Relaxed structures: F-43m CdTe(100) on I-42m Ag2BaGeS4(001)

2 cells of CdTe(100) on 1 of Ag2BaGeS4(001), with [001] along [010]; the film is strained by +4.4% and +4.4% in the plane and −6.3% along its normal. The learned potential PET-MAD placed the film on the substrate, for up to three pairs of terminations. DFT then relaxed up to 6 Å on each side of the interface, with the rest of the substrate held and the rest of the film rigid, and the same atoms of each slab alone.

The interface (12 Ag, 6 Ba, 14 Cd, 6 Ge, 24 S and 14 Te atoms), relaxed in r2SCAN+rVV10:
76
Lattice="6.8125 0 0 0 6.8125 0 0 0 57.6" pbc="T T F"
S 1.258 1.415 7.232
S 5.536 5.429 7.219
Ag 6.803 3.42 7.315
Ge 6.805 0.008 8.397
Ba 3.406 3.408 8.658
S 5.498 1.253 9.729
S 1.311 5.57 9.713
Ag 0 3.415 10.418
Ag 3.403 0 10.528
S 2.094 2.119 11.301
S 4.715 4.698 11.302
Ba 0 0 12.532
Ge 3.406 3.406 12.532
S 4.7 2.113 13.783
S 2.113 4.7 13.783
Ag 3.406 0 14.532
Ag 0 3.406 14.532
S 1.293 1.293 15.281
S 5.519 5.519 15.281
Ge 0 0 16.532
Ba 3.406 3.406 16.532
S 5.519 1.293 17.783
S 1.293 5.519 17.783
Ag 3.406 0 18.533
Ag 0 3.406 18.533
S 2.113 2.113 19.282
S 4.7 4.7 19.282
Ba 0 0 20.533
Ge 3.406 3.406 20.533
S 4.7 2.113 21.784
S 2.113 4.7 21.784
Ag 3.406 0 22.533
Ag 0 3.406 22.533
S 1.293 1.293 23.282
S 5.519 5.519 23.282
Ge 0 0 24.533
Ba 3.406 3.406 24.533
S 5.517 1.295 25.777
S 1.293 5.514 25.774
Ag 6.802 3.413 26.474
Ag 3.41 6.806 26.657
S 2.109 2.095 27.312
S 4.688 4.705 27.335
Ba 6.811 6.81 28.49
Ge 3.391 3.393 28.584
S 4.777 2.043 29.68
S 1.992 4.727 29.687
Ag 3.392 6.795 30.515
Cd 6.784 3.386 30.855
Te 1.617 1.512 32.021
Te 5.134 5.244 32.034
Cd 3.371 3.378 33.34
Cd 6.782 6.789 33.723
Te 5.017 1.736 35.042
Te 1.726 5.026 35.042
Cd 6.776 3.381 36.56
Cd 3.37 6.787 36.56
Te 1.667 1.678 38.089
Te 5.073 5.084 38.089
Cd 3.37 3.381 39.617
Cd 6.776 6.787 39.617
Te 5.073 1.678 41.146
Te 1.667 5.084 41.146
Cd 6.776 3.381 42.675
Cd 3.37 6.787 42.675
Te 1.667 1.678 44.203
Te 5.073 5.084 44.203
Cd 3.37 3.381 45.732
Cd 6.776 6.787 45.732
Te 5.062 1.687 47.259
Te 1.672 5.074 47.261
Cd 6.769 3.382 48.809
Cd 3.365 6.79 48.809
Te 1.502 1.524 50.381
Cd 3.37 3.389 50.36
Te 5.237 5.257 50.379

The strained slab of F-43m CdTe(100) alone (14 Cd and 14 Te atoms), relaxed in r2SCAN+rVV10:
28
Lattice="6.8125 0 0 0 6.8125 0 0 0 32" pbc="T T F"
Te 1.826 1.514 6.763
Cd 6.766 3.376 6.796
Te 4.907 5.25 6.769
Cd 3.367 3.378 8.338
Cd 6.778 6.787 8.342
Te 5.082 1.688 9.889
Te 1.659 5.075 9.891
Cd 6.776 3.381 11.416
Cd 3.37 6.787 11.416
Te 1.667 1.678 12.945
Te 5.073 5.084 12.945
Cd 3.37 3.381 14.473
Cd 6.776 6.787 14.473
Te 5.073 1.678 16.002
Te 1.667 5.084 16.002
Cd 6.776 3.381 17.531
Cd 3.37 6.787 17.531
Te 1.667 1.678 19.059
Te 5.073 5.084 19.059
Cd 3.37 3.381 20.588
Cd 6.776 6.787 20.588
Te 5.062 1.687 22.115
Te 1.672 5.074 22.117
Cd 6.769 3.382 23.665
Cd 3.365 6.79 23.665
Te 1.502 1.524 25.237
Cd 3.37 3.389 25.216
Te 5.237 5.257 25.235

The interface (12 Ag, 6 Ba, 14 Cd, 6 Ge, 24 S and 14 Te atoms), relaxed in r2SCAN+rVV10:
76
Lattice="6.8125 0 0 0 6.8125 0 0 0 60.48" pbc="T T F"
S 1.258 1.415 7.494
S 5.536 5.429 7.481
Ag 6.803 3.42 7.576
Ge 6.805 0.008 8.658
Ba 3.406 3.408 8.92
S 5.498 1.253 9.991
S 1.311 5.57 9.975
Ag 0 3.415 10.68
Ag 3.403 0 10.79
S 2.094 2.119 11.563
S 4.715 4.698 11.564
Ba 0 0 12.793
Ge 3.406 3.406 12.793
S 4.7 2.113 14.044
S 2.113 4.7 14.044
Ag 3.406 0 14.794
Ag 0 3.406 14.794
S 1.293 1.293 15.543
S 5.519 5.519 15.543
Ge 0 0 16.794
Ba 3.406 3.406 16.794
S 5.519 1.293 18.045
S 1.293 5.519 18.045
Ag 3.406 0 18.794
Ag 0 3.406 18.794
S 2.113 2.113 19.544
S 4.7 4.7 19.544
Ba 0 0 20.794
Ge 3.406 3.406 20.794
S 4.7 2.113 22.045
S 2.113 4.7 22.045
Ag 3.406 0 22.795
Ag 0 3.406 22.795
S 1.293 1.293 23.544
S 5.519 5.519 23.544
Ge 0 0 24.795
Ba 3.406 3.406 24.795
S 5.499 1.295 26.025
S 1.301 5.515 26.034
Ag 0.005 3.407 26.743
Ag 3.418 6.785 27.007
S 2.14 2.139 27.565
S 4.697 4.645 27.635
Ba 0.009 0.053 28.676
Ge 3.402 3.368 28.947
S 1.971 4.651 30.086
Ag 3.375 6.631 30.078
S 4.566 1.931 30.188
Te 5.689 5.52 31.579
Cd 1.301 4.87 32.722
Cd 5.098 1.06 32.842
Te 6.572 2.888 34.309
Te 3.018 6.373 34.323
Cd 4.688 4.52 35.778
Cd 1.265 1.109 35.891
Te 2.991 2.817 37.359
Te 6.397 6.223 37.359
Cd 4.694 1.114 38.887
Cd 1.288 4.52 38.887
Te 6.397 2.817 40.416
Te 2.991 6.223 40.416
Cd 1.288 1.114 41.944
Cd 4.694 4.52 41.944
Te 2.991 2.817 43.473
Te 6.397 6.223 43.473
Cd 4.694 1.114 45.002
Cd 1.288 4.52 45.002
Te 6.397 2.817 46.53
Te 2.991 6.223 46.53
Cd 1.271 1.13 48.048
Cd 4.709 4.501 48.047
Te 2.995 2.811 49.6
Te 6.402 6.214 49.596
Cd 4.242 0.64 50.973
Cd 1.749 4.963 50.983
Te 2.943 6.264 53.007

The strained slab of F-43m CdTe(100) alone (14 Cd and 14 Te atoms), relaxed in r2SCAN+rVV10:
28
Lattice="6.8125 0 0 0 6.8125 0 0 0 35.84" pbc="T T F"
Te 6.361 6.186 6.86
Cd 5.167 0.673 8.871
Cd 0.845 4.992 8.873
Te 6.409 2.823 10.274
Te 2.999 6.234 10.272
Cd 1.309 1.132 11.816
Cd 4.681 4.507 11.812
Te 2.998 2.818 13.334
Te 6.404 6.225 13.334
Cd 4.701 1.115 14.862
Cd 1.295 4.521 14.862
Te 6.404 2.818 16.391
Te 2.998 6.225 16.391
Cd 1.295 1.115 17.919
Cd 4.701 4.521 17.919
Te 2.998 2.818 19.448
Te 6.404 6.225 19.448
Cd 4.701 1.115 20.976
Cd 1.295 4.521 20.976
Te 6.404 2.818 22.505
Te 2.998 6.225 22.505
Cd 1.278 1.131 24.023
Cd 4.715 4.502 24.022
Te 3.002 2.813 25.574
Te 6.408 6.216 25.57
Cd 4.249 0.641 26.948
Cd 1.756 4.964 26.958
Te 2.95 6.265 28.982
